Relaxed crystal structures

Zr2Nb3Co4CuSn5 (I-4m2), relaxed in r2SCAN:
{"group": "I-4m2", "cell": {"a": 4.247, "c": 30.169}, "sites": [["Cu", "2a", 0, 0, 0], ["Co", "4e", 0, 0, 0.3961], ["Co", "4e", 0, 0, 0.2013], ["Zr", "4f", 0, 0.5, 0.0542], ["Nb", "4f", 0, 0.5, 0.6518], ["Nb", "2c", 0, 0.5, 0.25], ["Sn", "4f", 0, 0.5, 0.5528], ["Sn", "4f", 0, 0.5, 0.153], ["Sn", "2d", 0, 0.5, 0.75]]}

Ti2Nb3Co4CuGe5 (I-4m2), relaxed in r2SCAN:
{"group": "I-4m2", "cell": {"a": 4.001, "c": 28.383}, "sites": [["Cu", "2a", 0, 0, 0], ["Co", "4e", 0, 0, 0.4002], ["Co", "4e", 0, 0, 0.2], ["Ti", "4f", 0, 0.5, 0.0532], ["Nb", "4f", 0, 0.5, 0.6499], ["Nb", "2c", 0, 0.5, 0.25], ["Ge", "4f", 0, 0.5, 0.5505], ["Ge", "4f", 0, 0.5, 0.15], ["Ge", "2d", 0, 0.5, 0.75]]}

Ti2Nb3Co4CuSi5 (I-4m2), relaxed in r2SCAN:
{"group": "I-4m2", "cell": {"a": 3.949, "c": 27.996}, "sites": [["Cu", "2a", 0, 0, 0], ["Co", "4e", 0, 0, 0.4005], ["Co", "4e", 0, 0, 0.1999], ["Ti", "4f", 0, 0.5, 0.0526], ["Nb", "4f", 0, 0.5, 0.6499], ["Nb", "2c", 0, 0.5, 0.25], ["Si", "4f", 0, 0.5, 0.5509], ["Si", "4f", 0, 0.5, 0.1497], ["Si", "2d", 0, 0.5, 0.75]]}

Ti2Nb3Co4CuGe5 (R3m), relaxed in r2SCAN:
{"group": "R3m", "cell": {"a": 4.009, "c": 48.984}, "sites": [["Cu", "3a", 0, 0, 0], ["Co", "3a", 0, 0, 0.2004], ["Co", "3a", 0, 0, 0.4003], ["Co", "3a", 0, 0, 0.6007], ["Co", "3a", 0, 0, 0.8003], ["Ti", "3a", 0, 0, 0.0522], ["Ti", "3a", 0, 0, 0.6485], ["Nb", "3a", 0, 0, 0.2499], ["Nb", "3a", 0, 0, 0.4496], ["Nb", "3a", 0, 0, 0.8498], ["Ge", "3a", 0, 0, 0.1498], ["Ge", "3a", 0, 0, 0.3513], ["Ge", "3a", 0, 0, 0.5499], ["Ge", "3a", 0, 0, 0.7495], ["Ge", "3a", 0, 0, 0.9497]]}

Ti3Nb2Fe4CuAs5 (I-4m2), relaxed in r2SCAN:
{"group": "I-4m2", "cell": {"a": 3.984, "c": 28.386}, "sites": [["Cu", "2a", 0, 0, 0], ["Fe", "4e", 0, 0, 0.4015], ["Fe", "4e", 0, 0, 0.1989], ["Ti", "4f", 0, 0.5, 0.0547], ["Nb", "4f", 0, 0.5, 0.6514], ["Ti", "2c", 0, 0.5, 0.25], ["As", "4f", 0, 0.5, 0.5518], ["As", "4f", 0, 0.5, 0.1517], ["As", "2d", 0, 0.5, 0.75]]}

Nb5Co4CuAl2Ge3 (I-4m2), relaxed in r2SCAN:
{"group": "I-4m2", "cell": {"a": 4.034, "c": 28.654}, "sites": [["Cu", "2a", 0, 0, 0], ["Co", "4e", 0, 0, 0.3983], ["Co", "4e", 0, 0, 0.2007], ["Nb", "4f", 0, 0.5, 0.0547], ["Nb", "4f", 0, 0.5, 0.6513], ["Nb", "2c", 0, 0.5, 0.25], ["Al", "4f", 0, 0.5, 0.5505], ["Ge", "4f", 0, 0.5, 0.1518], ["Ge", "2d", 0, 0.5, 0.75]]}

Ti2Nb3Co4CuGe4Si (I-4m2), relaxed in r2SCAN:
{"group": "I-4m2", "cell": {"a": 3.989, "c": 28.322}, "sites": [["Cu", "2a", 0, 0, 0], ["Co", "4e", 0, 0, 0.3997], ["Co", "4e", 0, 0, 0.2013], ["Ti", "4f", 0, 0.5, 0.0534], ["Nb", "4f", 0, 0.5, 0.6509], ["Nb", "2c", 0, 0.5, 0.25], ["Ge", "4f", 0, 0.5, 0.5508], ["Ge", "4f", 0, 0.5, 0.1503], ["Si", "2d", 0, 0.5, 0.75]]}

Ti2Nb3Co4CuGe5 (Pnma), relaxed in r2SCAN:
{"group": "Pnma", "cell": {"a": 6.297, "b": 18.758, "c": 7.11}, "sites": [["Nb", "4c", 0.0177, 0.25, 0.6854], ["Nb", "8d", 0.0188, 0.0489, 0.6891], ["Ti", "8d", 0.0245, 0.6461, 0.6869], ["Cu", "4c", 0.1408, 0.25, 0.0648], ["Co", "8d", 0.1388, 0.0506, 0.0663], ["Co", "8d", 0.1386, 0.6503, 0.0578], ["Ge", "4c", 0.7559, 0.25, 0.1171], ["Ge", "8d", 0.7661, 0.0502, 0.1142], ["Ge", "8d", 0.7667, 0.6489, 0.1206]]}

Ti2Nb3Co4CuGe5 (C2), relaxed in r2SCAN:
{"group": "C2", "cell": {"a": 12.664, "b": 5.667, "c": 8.956, "beta": 135.02}, "sites": [["Cu", "2a", 0, 0, 0], ["Co", "4c", 0.2002, -0.0037, 0.5992], ["Co", "4c", 0.4012, -0.0011, 0.2008], ["Nb", "2b", 0, 0.2475, 0.5], ["Ti", "4c", 0.207, 0.2545, 0.1039], ["Nb", "4c", 0.3983, 0.2411, 0.6941], ["Ge", "2b", 0, 0.7474, 0.5], ["Ge", "4c", 0.203, 0.7457, 0.1009], ["Ge", "4c", 0.4016, 0.7486, 0.7025]]}
